Relaxed point defects in CuSCaSrScO3 (P4/nmm)

Each is one defect in a periodic cell, named by the atoms that it adds and removes. Nearby atoms may have rearranged, and its site needn't be the most stable one. Unless it was free, the lattice is the bulk crystal's, which may come from another functional.

Sc in place of one Sr atom (Ca16Cu16O48S16Sc17Sr15, charge +1), loosely relaxed in r2SCAN:
128
Lattice="7.9898 7.9898 0 -7.9898 7.9898 0 0 0 14.9565" pbc="T T T"
Cu -2.928 3.012 0.004
Cu -4.934 4.995 0.018
Cu -0.946 4.99 0.014
Cu 3.055 4.993 0.017
Cu 0.969 6.997 0.009
Cu 5.062 6.975 0.003
Cu -1.068 8.989 0
Cu 6.988 8.988 -0.001
Cu 0.966 10.976 0.008
Cu -0.946 12.988 0.013
Cu -5.052 8.988 0.091
Cu 2.931 8.988 0.087
S -2.968 4.999 1.319
S 1.027 4.968 1.325
S 0.923 8.987 1.329
S 4.995 8.988 1.304
S -2.968 12.979 1.319
S 1.028 13.01 1.323
S 0.944 0.998 1.367
S -3.024 8.989 1.37
Ca -1.007 2.987 2.699
Ca 2.947 2.989 2.727
Ca -5.043 7 2.727
Ca -1.031 6.997 2.698
Ca 2.978 6.977 2.685
Ca 6.983 7.002 2.698
Ca -1.031 10.981 2.697
Ca 2.978 11.001 2.684
O -1.018 4.993 4.009
O 0.979 6.993 4.033
O 4.98 6.994 4.038
O 2.974 8.989 3.971
O 0.978 10.986 4.03
O 4.98 10.985 4.039
O -1.018 12.986 4.007
O 2.971 4.988 4.099
O -3.032 6.994 4.063
O -5.053 8.989 4.105
O -1.028 8.989 4.128
O 6.974 8.989 4.148
O -3.032 10.984 4.065
O 2.971 12.991 4.097
O 0.961 2.984 4.157
O 0.961 14.995 4.157
Sc -3.013 4.995 4.369
Sc 0.969 5.007 4.405
Sc 4.977 4.995 4.37
Sc -3.035 8.989 4.412
Sc 0.986 8.99 4.368
Sc 4.95 8.989 4.379
Sc 0.968 12.97 4.403
Sc 0.962 0.999 4.525
Sr -1.055 3.075 6.114
Sr -1.056 14.902 6.114
Sr 2.988 2.996 6.185
Sr -5 6.991 6.186
Sr -1.007 6.983 6.158
Sr 2.969 7.039 6.158
Sr 2.966 10.941 6.157
Sr -1.005 10.996 6.158
O -2.91 4.951 6.39
O 0.883 5.053 6.415
O -3.12 8.988 6.421
O 1.087 8.99 6.386
O 4.846 8.989 6.388
O 0.883 12.924 6.414
O -2.908 13.027 6.391
O 0.946 0.997 6.621
O -0.812 2.629 8.517
O 3.058 3.255 8.545
O -4.935 6.73 8.546
O -0.998 7.147 8.547
O 7.181 7.354 8.518
O -1.003 10.829 8.547
Sc 0.373 0.998 8.64
O 2.997 6.961 8.58
O 2.997 11.013 8.58
Sr -3.095 5.024 8.825
Sr 1.037 5.03 8.844
Sr 4.896 4.964 8.825
Sr -2.977 8.987 8.833
Sr 0.942 8.989 8.819
Sr 4.867 8.988 8.824
Sr 1.038 12.945 8.844
Sc 2.967 3.006 10.531
Sc -5.023 6.98 10.532
Sc -1.01 6.99 10.549
O -0.448 0.998 10.633
Sc -0.961 2.971 10.614
O -1.255 4.964 10.634
Sc 3.005 7.001 10.602
Sc -1.011 10.985 10.55
Sc 3.005 10.976 10.603
O -1.255 13.012 10.635
Sc -0.961 15.004 10.615
O 5.034 7.308 10.824
O -5.162 8.988 10.76
O 5.034 10.668 10.822
O 1.013 3.302 10.927
O -4.785 4.964 10.948
O 3.204 5.022 10.947
O 0.99 6.811 10.878
O -3.014 7.137 10.892
O -0.881 8.988 10.94
O 2.785 8.988 10.922
O -3.014 10.838 10.895
O 0.99 11.165 10.877
O 1.013 14.673 10.928
Ca -2.96 5.059 12.292
Ca -6.883 8.988 12.28
Ca -2.997 8.987 12.281
Ca 0.957 8.988 12.316
Ca -2.961 12.917 12.292
Ca 1.123 5.033 12.368
Ca 4.83 8.989 12.4
Ca 1.124 12.942 12.368
S -1.001 2.978 13.516
S 6.989 7.009 13.516
S -5.001 7.022 13.622
S -1.003 6.962 13.588
S 3.003 7.003 13.634
S -5.002 10.955 13.623
S -1.005 11.015 13.587
S 3.003 10.973 13.635
Cu 0.94 2.99 14.951
Cu -3.001 7.041 14.953
Cu -3.001 10.937 14.953
Cu 0.941 14.987 14.951

Sc in place of one Ca atom (Ca15Cu16O48S16Sc17Sr16, charge +1), loosely relaxed in r2SCAN:
128
Lattice="7.9898 7.9898 0 -7.9898 7.9898 0 0 0 14.9565" pbc="T T T"
Cu -1.001 5.001 0.011
Cu 2.999 5.002 0.01
Cu -1.007 8.988 0.012
Cu 3.005 8.988 0.012
Cu -1.002 12.976 0.011
Cu 2.999 12.975 0.011
S -2.996 4.994 1.337
S 0.998 4.985 1.315
S 4.994 4.993 1.337
S -6.99 8.987 1.338
S -3.014 8.988 1.309
S 0.999 8.989 1.309
S 5.011 8.989 1.309
S 0.999 12.992 1.314
Ca -1.004 3 2.672
Ca 3.001 3.002 2.672
Ca -4.988 6.985 2.67
Ca -1 6.991 2.679
Ca 2.996 6.99 2.68
Ca 6.986 6.986 2.67
Ca -0.999 10.987 2.678
Ca 2.996 10.988 2.679
O 0.998 2.999 4.041
O 0.998 6.992 4.045
O -4.991 8.988 4.038
O -0.998 8.989 4.041
O 2.995 8.989 4.039
O 6.988 8.988 4.042
O 0.998 10.986 4.044
O 0.998 14.978 4.039
O -2.998 2.997 4.053
O -4.993 4.993 4.053
O -1 4.995 4.051
O 2.997 4.994 4.054
O -2.995 6.99 4.054
O 4.992 6.99 4.054
O -2.995 10.987 4.052
O -1 12.983 4.05
Sc 0.999 0.999 4.338
Sc -2.996 4.993 4.381
Sc 0.998 4.994 4.367
Sc 4.994 4.993 4.381
Sc -2.996 8.989 4.365
Sc 0.999 8.989 4.37
Sc 4.992 8.989 4.366
Sc 0.998 12.984 4.366
Sr -0.995 2.995 6.121
Sr -5.003 7.005 6.121
Sr -0.995 6.988 6.117
Sr 2.992 6.999 6.117
Sr -4.997 10.973 6.121
Sr -0.999 10.99 6.116
Sr 2.996 10.979 6.117
Sr -0.991 14.983 6.121
O 0.994 1.002 6.36
O -3.002 4.998 6.413
O 1.003 4.989 6.396
O 4.989 4.997 6.413
O -2.99 8.986 6.395
O 0.993 8.993 6.394
O 4.997 8.986 6.395
O 1.003 12.982 6.396
O -0.929 2.923 8.577
O 2.927 2.932 8.577
O -1.002 6.995 8.552
O 3 6.985 8.552
O -5.057 7.053 8.578
O 7.056 7.064 8.578
O -0.996 10.983 8.552
O 2.995 10.991 8.552
Sr -6.985 8.986 8.715
Sr -2.991 4.992 8.813
Sr 0.993 5.034 8.79
Sr -2.962 8.99 8.789
Sr 1.004 8.986 8.8
Sr 4.949 8.99 8.789
Sr 0.993 12.947 8.792
Sr -2.99 12.981 8.814
Sc -0.992 2.989 10.592
Sc 2.99 2.988 10.592
Sc -5.001 6.998 10.592
Sc -0.996 6.993 10.577
Sc 2.993 6.994 10.577
Sc 6.999 6.997 10.592
Sc -0.996 10.984 10.577
Sc 2.993 10.983 10.577
O -0.972 4.978 10.866
O 2.969 4.977 10.863
O -3.012 7.02 10.867
O 0.999 6.995 10.888
O 5.01 7.019 10.866
O -0.993 8.988 10.882
O 2.99 8.988 10.885
O -3.011 10.956 10.868
O 0.999 10.982 10.888
O 5.009 10.957 10.868
O -0.971 12.999 10.867
O 2.969 12.999 10.864
O -0.871 0.998 11.077
O 0.999 2.872 11.079
O -6.991 7.115 11.081
O -5.12 8.988 11.079
Sc 0.999 0.999 12.047
Ca -2.997 4.994 12.278
Ca 0.999 5.014 12.302
Ca 4.994 4.993 12.278
Ca -2.973 8.988 12.306
Ca 0.998 8.989 12.273
Ca 4.973 8.988 12.304
Ca 0.999 12.962 12.305
S -1.018 3.018 13.604
S 3.016 3.017 13.605
S -4.974 6.97 13.605
S -1 6.988 13.582
S 2.998 6.988 13.582
S -1 10.989 13.583
S 2.996 10.988 13.582
S -1.017 14.959 13.605
Cu -0.931 0.999 14.862
Cu 0.999 2.928 14.853
Cu -2.98 6.985 14.949
Cu 4.978 6.986 14.949
Cu -6.99 7.059 14.852
Cu -5.061 8.988 14.862
Cu -2.98 10.991 14.95
Cu 4.978 10.992 14.949
Cu 0.999 6.983 14.952
Cu 0.999 10.994 14.952

Sc in place of one Cu atom (Ca16Cu15O48S16Sc17Sr16, charge +2), relaxed in r2SCAN:
128
Lattice="7.9898 7.9898 0 -7.9898 7.9898 0 0 0 14.9565" pbc="T T T"
Cu -1.001 4.995 0.009
Cu 2.996 8.988 0.007
Cu -1.005 12.985 0.009
Cu 2.996 5.152 0.087
Cu 2.992 12.831 0.087
S 0.95 0.989 1.272
S 0.993 4.997 1.349
S -2.946 8.989 1.272
S -2.993 4.985 1.352
S 4.995 5.003 1.352
S 1.011 8.981 1.372
S 4.98 8.99 1.371
S 0.992 12.96 1.356
Ca -1.03 3.012 2.716
Ca -0.969 6.975 2.714
Ca 2.996 7.011 2.724
Ca 6.96 6.974 2.715
Ca -0.97 11 2.716
Ca 2.995 10.964 2.725
Ca 2.994 3.082 2.766
Ca -4.993 6.905 2.768
O -0.989 0.998 4.031
O 0.999 2.996 4.031
O -6.99 6.99 4.03
O -2.997 6.991 4.032
O -4.994 8.988 3.978
O -1.01 8.988 4.031
O -2.999 10.986 4.03
O -2.995 2.999 4.076
O -0.999 4.993 4.066
O 2.995 5.007 4.084
O 0.996 6.988 4.074
O 4.995 6.988 4.076
O 2.995 8.988 4.087
O 0.996 10.988 4.077
O -1 12.983 4.066
O 2.995 12.97 4.087
Sc -2.991 4.995 4.409
Sc 0.993 4.992 4.408
Sc -6.982 8.988 4.38
Sc -3.007 8.988 4.379
Sc 0.989 8.987 4.398
Sc 5.002 8.988 4.398
Sc -2.992 12.981 4.407
Sc 0.993 12.984 4.409
Sr -1.002 2.997 6.146
Sr -0.996 6.99 6.146
Sr 2.994 6.996 6.145
Sr 6.991 6.99 6.146
Sr -1.001 10.987 6.146
Sr 2.997 10.981 6.145
Sr 2.998 2.997 6.172
Sr -4.996 6.989 6.172
O -2.997 5.018 6.413
O 1 4.97 6.412
O -6.968 8.989 6.385
O -3.021 8.987 6.384
O 0.973 8.988 6.408
O 5.018 8.987 6.408
O -2.999 12.961 6.412
O 0.998 13.005 6.413
O -0.977 3.002 8.539
O -1.019 6.986 8.539
O 2.997 6.967 8.544
O -1.02 10.991 8.539
O 2.996 11.007 8.544
O -0.979 14.973 8.539
O -4.994 7.025 8.57
O -4.994 10.953 8.571
Sr 0.994 0.999 8.78
Sr -2.996 4.994 8.805
Sr 0.998 4.992 8.806
Sr -2.992 8.988 8.78
Sr 1.003 8.988 8.807
Sr 4.99 8.987 8.806
Sr -2.996 12.982 8.805
Sr 0.999 12.983 8.805
Sc -0.999 3.002 10.542
Sc -0.998 6.984 10.542
Sc -0.999 10.992 10.542
Sc -0.998 14.974 10.543
Sc -4.993 7.002 10.574
Sc 2.997 6.98 10.554
Sc -4.993 10.974 10.576
Sc 2.996 10.994 10.553
O -2.994 2.999 10.88
O 0.998 2.995 10.926
O -4.994 5.004 10.918
O -0.999 4.993 10.889
O 2.997 4.982 10.921
O -6.992 6.991 10.925
O -2.994 6.993 10.924
O 0.997 6.987 10.882
O 4.996 6.988 10.883
O -0.984 8.988 10.861
O 2.996 8.988 10.866
O 6.977 8.988 10.86
O -2.995 10.984 10.926
O 0.996 10.989 10.881
O -0.999 12.983 10.891
O -4.993 8.988 10.988
Ca 0.907 0.998 12.184
Ca -2.981 4.964 12.239
Ca 0.984 5.023 12.241
Ca 5.009 5.024 12.241
Ca -2.903 8.988 12.185
Ca 1.02 8.988 12.229
Ca 4.973 8.989 12.229
Ca 0.983 12.951 12.24
S -1.022 2.999 13.597
S -0.979 6.99 13.6
S 2.999 7.006 13.594
S 6.984 6.99 13.606
S -0.985 10.986 13.603
S 2.99 10.972 13.594
S 2.989 3.057 13.695
S -4.987 6.927 13.688
Cu 0.892 3.058 14.949
Cu -2.903 6.918 14.949
Cu 1.026 7.011 14.95
Cu -0.848 8.987 14.889
Cu 6.845 8.995 14.892
Cu -2.911 11.06 14.949
Cu 4.977 7.021 14.952
Sc -4.994 8.987 14.951
Cu 1.016 10.946 14.954
Cu 4.963 10.962 14.951
Cu 0.929 14.881 14.953

Sc in place of one Cu atom (Ca16Cu15O48S16Sc17Sr16, charge +1, atomic moments summing to 0.6 μB), loosely relaxed in r2SCAN:
128
Lattice="7.9898 7.9898 0 -7.9898 7.9898 0 0 0 14.9565" pbc="T T T"
Cu -1 4.992 0.012
Cu 3.002 5.173 0.019
Cu -2.925 6.847 0.001
Cu 2.998 8.989 0.008
Cu -2.927 11.131 0.003
Cu 2.99 12.804 0.02
Cu -1.005 12.987 0.009
S -2.859 8.989 1.248
S 0.86 0.993 1.251
S -2.995 4.945 1.374
S 0.995 5.033 1.37
S 4.997 5.047 1.374
S 1.043 8.98 1.398
S 4.953 8.993 1.397
S 0.992 12.93 1.371
Ca -1.025 2.999 2.71
Ca 2.995 3.064 2.733
Ca -4.993 6.922 2.734
Ca -0.973 6.985 2.708
Ca 2.997 7.009 2.726
Ca 6.965 6.988 2.71
Ca -0.973 10.988 2.709
Ca 2.995 10.967 2.726
O 1.001 2.994 4.031
O -6.989 6.991 4.03
O -2.999 6.991 4.031
O -4.994 8.988 3.957
O -2.999 10.985 4.03
O -0.991 0.998 4.064
O -2.996 2.997 4.098
O -0.999 4.993 4.081
O 2.996 5.001 4.088
O 0.997 6.988 4.097
O 4.994 6.989 4.099
O -1.006 8.988 4.061
O 2.996 8.988 4.115
O 0.997 10.986 4.099
O -0.999 12.983 4.081
O 2.996 12.976 4.09
Sc -2.992 4.997 4.403
Sc 0.994 4.989 4.403
Sc -6.979 8.988 4.37
Sc -3.009 8.988 4.369
Sc 0.99 8.987 4.412
Sc 5.002 8.988 4.413
Sc -2.992 12.979 4.403
Sc 0.994 12.987 4.403
Sr -0.995 3.002 6.148
Sr -1.002 6.985 6.148
Sr 2.993 6.994 6.141
Sr -1.007 10.991 6.147
Sr 2.997 10.982 6.141
Sr -0.991 14.974 6.148
Sr -4.995 6.997 6.168
Sr -4.992 10.98 6.168
O -3.003 5.027 6.413
O 1.006 4.96 6.412
O -6.955 8.989 6.384
O -3.031 8.988 6.383
O 0.96 8.988 6.421
O 5.031 8.987 6.421
O -3.004 12.951 6.412
O 1.005 13.015 6.412
O -0.966 2.99 8.542
O -1.029 6.996 8.543
O 2.998 6.963 8.529
O -1.027 10.981 8.543
O 2.994 11.011 8.529
O -0.971 14.985 8.543
O -4.991 7.011 8.568
O -4.994 10.964 8.569
Sr -2.988 4.994 8.807
Sr 0.993 4.991 8.807
Sr -6.977 8.986 8.792
Sr -3.009 8.989 8.791
Sr 0.996 8.986 8.81
Sr 4.997 8.989 8.809
Sr -2.989 12.978 8.807
Sr 0.992 12.988 8.807
Sc 2.997 6.988 10.536
Sc 2.996 10.987 10.536
Sc -0.992 2.999 10.554
Sc -4.993 6.993 10.583
Sc -1.005 6.987 10.555
Sc -4.993 10.982 10.583
Sc -1.005 10.988 10.555
Sc -0.992 14.977 10.554
O 2.996 8.988 10.844
O -2.994 2.993 10.861
O 1.001 2.997 10.922
O -0.999 4.993 10.878
O 2.997 4.995 10.886
O -6.988 6.988 10.922
O -2.998 6.989 10.923
O 0.997 6.992 10.863
O 4.996 6.994 10.861
O -0.995 8.988 10.87
O 6.988 8.988 10.867
O -2.998 10.987 10.925
O 0.996 10.982 10.862
O -0.998 12.983 10.878
O 2.996 12.98 10.884
O -4.993 8.988 10.956
Ca 0.952 0.998 12.22
Ca -2.995 4.962 12.244
Ca 0.997 5.023 12.245
Ca 4.996 5.025 12.245
Ca -2.947 8.987 12.222
Ca 1.015 8.987 12.229
Ca 4.977 8.988 12.227
Ca 0.997 12.95 12.245
S -1.029 3.003 13.596
S -0.974 6.982 13.601
S 3.001 7.048 13.574
S 6.969 6.986 13.597
S 2.99 10.928 13.575
S -0.98 10.991 13.601
S 2.992 3.161 13.69
S -4.993 6.825 13.686
Cu 1.031 7.023 14.95
Sc -4.995 8.987 14.936
Cu -0.823 8.983 14.925
Cu 6.816 8.992 14.915
Cu 4.962 10.948 14.95
Cu 0.911 3.118 14.954
Cu 4.974 7.043 14.952
Cu 1.013 10.93 14.953
Cu 0.928 14.837 14.955
